Relaxed point defects in WMn3N4 (Pmn21)

Each is one defect in a periodic cell, named by the atoms that it adds and removes. Nearby atoms may have rearranged, and its site needn't be the most stable one. Unless it was free, the lattice is the bulk crystal's, which may come from another functional.

One interstitial He atom (HeMn24N32W8), relaxed in r2SCAN with the lattice free:
65
Lattice="6.551 -5.7108 5.3264 -6.5515 -5.7249 -5.3406 6.6561 5.7114 -5.4561" pbc="T T T"
N 0.094 -0.995 -8.901
Mn -1.666 -1.858 -8.131
Mn 1.841 -1.877 -8.134
He 0.064 -2.975 -7.327
N -3.224 -4.73 -6.183
N 3.356 -4.733 -6.246
N 3.376 0.977 -6.244
N 5.107 -1.865 -6.088
N 5.109 3.867 -6.052
N 0.068 -4.938 -6.028
N -1.487 -1.827 -6.005
N 1.596 -1.825 -6.022
Mn 5.035 -3.819 -5.455
Mn -1.556 -3.805 -5.38
Mn 1.699 -3.808 -5.402
W 0.056 -0.949 -5.371
Mn 3.356 -0.927 -5.446
Mn 5.049 1.903 -5.444
W 6.658 4.744 -5.435
N 6.644 -1.089 -3.604
N 0.035 -6.702 -3.512
N 0.036 -0.972 -3.494
N 3.281 -6.495 -3.387
N 4.859 -3.879 -3.375
N 8.393 -3.878 -3.409
N 3.345 -0.811 -3.352
N 4.868 1.838 -3.373
N 8.378 1.837 -3.393
N -3.227 -6.501 -3.324
N -1.723 -3.854 -3.306
N 1.767 -3.85 -3.325
Mn 6.623 -4.791 -2.79
Mn 8.334 -1.93 -2.772
Mn 6.61 0.765 -2.822
W 9.925 0.968 -2.784
Mn -1.636 -7.631 -2.706
Mn 1.703 -7.646 -2.741
Mn 0.017 -4.797 -2.716
W -3.258 -4.739 -2.663
W 3.313 -4.736 -2.721
Mn -1.64 -1.892 -2.681
Mn 1.712 -1.896 -2.707
Mn 4.957 -1.925 -2.74
W 3.338 0.965 -2.721
N 3.303 -4.734 -0.846
N 1.549 -7.577 -0.666
N 6.612 -4.895 -0.694
N 5.059 -1.85 -0.667
N 8.144 -1.857 -0.703
N 0.007 -10.631 -0.632
N 0.008 -4.928 -0.622
N 1.54 -1.846 -0.626
Mn 3.295 -6.645 -0.057
Mn 4.978 -3.808 -0.056
Mn 8.253 -3.82 -0.085
Mn 3.298 -0.916 -0.073
Mn 9.891 -0.921 -0.132
Mn 1.644 -9.541 -0.036
W 0.005 -6.714 -0.021
Mn 1.628 -3.818 -0.015
W 6.609 -0.976 -0.048
N 3.276 -6.517 2.035
N 4.809 -3.868 2.021
N 8.335 -3.874 1.992
Mn 6.566 -4.777 2.616
